Relaxed surfaces of CsSO3 (P63mc)

Miller indices refer to the conventional cell with roughly a = 6.3 Å, c = 11.4 Å. A slab's termination, or an adsorbate's site, needn't be the most stable one. Unless it was free, the lattice is the bulk crystal's, which may come from another functional.

A (10-10) slab (12 Cs, 36 O and 12 S atoms), relaxed in r2SCAN+rVV10:
60
Lattice="6.2867 0 0 0 11.2274 0 0 0 32.7133" pbc="T T F"
Cs 0 5.73 8.5
O 3.143 5.234 8.833
O 1.906 8.215 9.075
O 4.38 8.215 9.075
S 3.143 7.993 9.808
Cs 3.143 2.215 10.05
S 3.143 5.881 10.154
O 0 3.005 10.366
O 1.914 5.626 10.907
O 4.373 5.626 10.907
O 1.228 0.091 11.086
O 5.058 0.091 11.086
O 3.143 8.526 11.171
Cs 0 8.131 11.747
S 0 0.479 11.774
S 0 2.628 11.779
O 1.232 2.953 12.494
O 5.055 2.953 12.494
O 0 0.114 13.196
Cs 3.143 10.67 13.569
Cs 3.143 5.141 13.75
O 0 5.611 14.12
O 1.229 8.498 14.688
O 5.058 8.498 14.688
Cs 0 2.373 15.42
S 0 8.186 15.413
S 0 6.049 15.514
O 3.143 2.977 15.898
O 1.223 5.705 16.241
O 5.064 5.705 16.241
O 1.921 0.091 16.472
O 4.366 0.091 16.472
O 0 8.591 16.815
S 3.143 0.436 17.199
S 3.143 2.573 17.3
Cs 3.143 7.987 17.293
O 1.914 2.885 18.025
O 4.373 2.885 18.025
O 3.143 11.224 18.593
Cs 0 10.755 18.964
Cs 0 5.056 19.145
O 3.143 5.728 19.518
O 1.912 8.567 20.22
O 4.375 8.567 20.22
S 3.143 6.092 20.939
S 3.143 8.242 20.934
Cs 3.143 2.517 20.966
O 0 2.912 21.543
O 1.915 5.705 21.627
O 4.372 5.705 21.627
O 1.229 0.012 21.806
O 5.057 0.012 21.806
O 3.143 8.619 22.348
S 0 0.268 22.559
Cs 0 7.829 22.664
S 0 2.38 22.905
O 1.237 2.601 23.638
O 5.05 2.601 23.638
O 0 10.848 23.881
Cs 3.143 0.117 24.214

A (10-10) slab (12 Cs, 36 O and 12 S atoms), relaxed in r2SCAN+rVV10 with the first 23 atoms held:
60
Lattice="6.2867 0 0 0 11.2274 0 0 0 32.3119" pbc="T T F"
O 0 0.045 13.233
Cs 3.143 5.12 13.634
Cs 3.143 10.734 13.634
O 0 5.659 14.036
O 1.23 8.521 14.739
O 5.057 8.521 14.739
Cs 0 2.343 15.449
S 0 6.038 15.449
S 0 8.181 15.449
O 3.143 2.907 15.844
O 1.224 5.659 16.156
O 5.063 5.659 16.156
O 1.919 0.045 16.557
O 4.367 0.045 16.557
O 0 8.521 16.869
S 3.143 0.424 17.264
S 3.143 2.567 17.264
Cs 3.143 7.957 17.264
O 1.914 2.907 17.974
O 4.373 2.907 17.974
O 3.143 0.045 18.677
Cs 0 5.12 19.079
Cs 0 10.734 19.079
O 1.91 7.575 7.749
O 4.377 7.575 7.749
Cs 0 5.106 8.212
Cs 0 9.889 8.436
S 3.143 7.738 8.516
O 3.143 4.877 8.892
O 3.143 8.911 9.387
S 3.143 6.014 9.82
Cs 3.143 1.972 9.916
O 0 2.662 10.135
O 1.914 6.116 10.602
O 4.372 6.116 10.602
O 1.215 11.092 11.106
O 5.071 11.092 11.106
S 0 2.467 11.593
S 0 0.317 11.802
Cs 0 7.937 12.03
O 1.237 2.875 12.239
O 5.05 2.875 12.239
O 3.143 5.728 19.274
O 1.918 8.532 19.984
O 4.369 8.532 19.984
S 3.143 6.07 20.713
S 3.143 8.208 20.727
Cs 3.143 2.379 21.115
O 0 2.892 21.238
O 1.911 5.684 21.385
O 4.376 5.684 21.385
O 1.219 0.091 21.774
O 5.068 0.091 21.774
O 3.143 8.58 22.123
S 0 0.343 22.551
S 0 2.599 22.684
Cs 0 7.971 22.831
O 1.237 2.91 23.362
O 5.05 2.91 23.362
O 0 11.031 23.891

A (11-20) slab (16 Cs, 48 O and 16 S atoms), relaxed in r2SCAN+rVV10:
80
Lattice="10.8889 0 0 0 11.2274 0 0 0 28.2692" pbc="T T F"
O 6.901 2.903 8.211
O 3.988 8.517 8.211
O 2.794 5.387 8.435
O 8.095 11.001 8.435
Cs 4.004 2.442 9.28
Cs 6.885 8.055 9.28
S 7.54 2.508 9.447
S 3.349 8.122 9.447
O 8.979 2.765 9.532
Cs 10.875 5.188 9.539
O 1.91 8.378 9.532
Cs 0.013 10.802 9.539
O 5.959 0.077 9.593
S 7.397 0.359 9.575
O 4.929 5.691 9.593
S 3.492 5.973 9.575
O 6.801 2.897 10.656
O 4.088 8.511 10.656
O 8.054 0.07 10.857
O 2.835 5.683 10.857
O 1.244 2.88 11.132
O 9.645 8.494 11.132
O 2.546 0.015 11.312
O 8.343 5.629 11.312
S 1.928 2.598 12.391
O 3.364 2.87 12.382
S 8.96 8.212 12.391
O 7.525 8.483 12.382
O 0.426 0.124 12.533
S 1.851 0.465 12.519
O 10.463 5.738 12.533
S 9.038 6.078 12.519
Cs 5.467 5.099 12.594
Cs 5.422 10.713 12.594
Cs 9.131 2.403 12.663
Cs 1.757 8.017 12.663
O 1.23 3.053 13.587
O 9.659 8.666 13.587
O 2.537 0.117 13.762
O 8.352 5.73 13.762
O 7.982 0.117 14.507
O 2.907 5.73 14.507
O 6.675 3.053 14.682
O 4.214 8.666 14.682
Cs 3.687 2.403 15.606
Cs 7.202 8.017 15.606
O 5.871 0.124 15.736
Cs 0.022 5.099 15.675
O 5.018 5.738 15.736
Cs 10.867 10.713 15.675
S 7.295 0.465 15.751
S 3.593 6.078 15.751
S 7.373 2.598 15.878
O 8.809 2.87 15.888
S 3.516 8.212 15.878
O 2.08 8.483 15.888
O 7.99 0.015 16.957
O 2.899 5.629 16.957
O 6.688 2.88 17.137
O 4.201 8.494 17.137
O 2.609 0.07 17.413
O 8.279 5.683 17.413
O 1.357 2.897 17.613
O 9.532 8.511 17.613
O 0.515 0.077 18.676
S 1.952 0.359 18.694
O 3.535 2.765 18.737
Cs 5.431 5.188 18.73
O 10.374 5.691 18.676
S 8.937 5.973 18.694
O 7.354 8.378 18.737
Cs 5.458 10.802 18.73
S 2.096 2.508 18.822
S 8.793 8.122 18.822
Cs 9.448 2.442 18.989
Cs 1.44 8.055 18.989
O 8.238 5.387 19.835
O 2.65 11.001 19.835
O 1.456 2.903 20.059
O 9.433 8.517 20.059

A (11-24) slab (24 Cs, 72 O and 24 S atoms), relaxed in r2SCAN+rVV10 with the first 48 atoms held:
120
Lattice="10.8889 0 0 0 16.8566 0 0 0 30.6175" pbc="T T F"
S 9.074 3.104 12.98
S 1.815 11.532 12.98
O 7.654 3.331 13.234
O 5.846 7.508 13.193
O 3.235 11.759 13.234
O 5.043 15.936 13.193
S 7.259 7.76 13.475
S 3.63 16.189 13.475
O 7.966 6.595 14.008
O 2.923 15.023 14.008
O 9.784 2.414 14.053
O 1.105 10.842 14.053
O 4.34 1.903 14.509
O 2.522 6.076 14.471
O 6.549 10.332 14.509
O 8.367 14.505 14.471
Cs 7.259 0.61 14.907
Cs 5.444 4.805 14.884
Cs 3.63 9.039 14.907
Cs 5.444 13.233 14.884
S 3.63 0.759 15.074
S 7.259 9.188 15.074
O 2.21 0.986 15.328
O 0.401 5.163 15.286
O 8.679 9.415 15.328
O 10.487 13.592 15.286
S 1.815 5.416 15.569
S 9.074 13.844 15.569
O 4.34 0.069 16.147
O 2.522 4.25 16.101
O 6.549 8.497 16.147
O 8.367 12.679 16.101
O 7.966 3.732 16.565
O 1.105 7.987 16.602
O 2.923 12.16 16.565
O 9.784 16.415 16.602
Cs 0 2.46 16.978
Cs 9.074 6.694 17
Cs 0 10.888 16.978
Cs 1.815 15.122 17
S 1.815 6.843 17.167
S 9.074 15.271 17.167
O 5.846 2.819 17.38
O 3.235 7.07 17.421
O 5.043 11.247 17.38
O 7.654 15.498 17.421
S 7.259 3.071 17.662
S 3.63 11.499 17.662
O 3.121 4.556 8.269
O 7.768 12.984 8.269
O 5.261 3.664 9.105
O 5.628 12.092 9.105
S 3.831 3.905 9.331
S 7.058 12.333 9.331
O 3.171 2.741 9.934
O 7.718 11.169 9.934
O 8.348 2.278 10.319
O 2.541 10.706 10.319
Cs 7.396 5.165 10.442
Cs 3.492 13.593 10.442
Cs 5.575 0.92 10.471
O 4.647 6.461 10.476
Cs 5.314 9.348 10.471
O 6.242 14.889 10.476
S 3.881 5.319 10.971
S 7.007 13.747 10.971
O 10.459 1.335 11.168
O 0.43 9.763 11.168
O 2.491 5.612 11.315
O 8.398 14.04 11.315
S 9.058 1.639 11.414
S 1.831 10.067 11.414
O 8.32 0.536 12.042
O 4.586 4.584 12.043
O 2.568 8.965 12.042
O 6.303 13.012 12.043
Cs 0.152 7.005 12.428
O 7.973 8.421 12.39
Cs 10.737 15.433 12.428
O 2.915 16.849 12.39
Cs 1.819 2.898 12.544
O 9.782 4.267 12.453
Cs 9.069 11.326 12.544
O 1.107 12.696 12.453
O 7.956 1.912 18.229
O 2.933 10.34 18.229
O 1.132 6.194 18.301
O 9.757 14.623 18.301
Cs 5.32 0.107 18.828
O 2.459 1.39 18.784
O 6.516 5.628 18.827
Cs 5.569 8.536 18.828
O 8.43 9.818 18.784
O 4.373 14.056 18.827
Cs 3.594 4.209 18.924
Cs 7.295 12.637 18.924
S 7.218 4.446 19.316
S 3.671 12.875 19.316
O 0.358 0.44 19.606
O 8.637 4.668 19.624
O 10.531 8.868 19.606
O 2.252 13.096 19.624
S 1.762 0.759 19.904
S 9.127 9.187 19.904
O 6.512 3.71 20.36
O 4.377 12.138 20.36
O 8.396 8.063 20.481
O 2.493 16.491 20.481
O 0.844 3.332 20.712
O 10.044 11.76 20.712
Cs 8.991 1.901 21.039
Cs 10.741 6.159 20.975
Cs 1.897 10.329 21.039
Cs 0.147 14.587 20.975
S 1.609 2.285 21.42
S 9.28 10.713 21.42
O 2.968 2.671 21.734
O 7.921 11.1 21.734
O 0.835 1.649 22.477
O 10.053 10.078 22.477
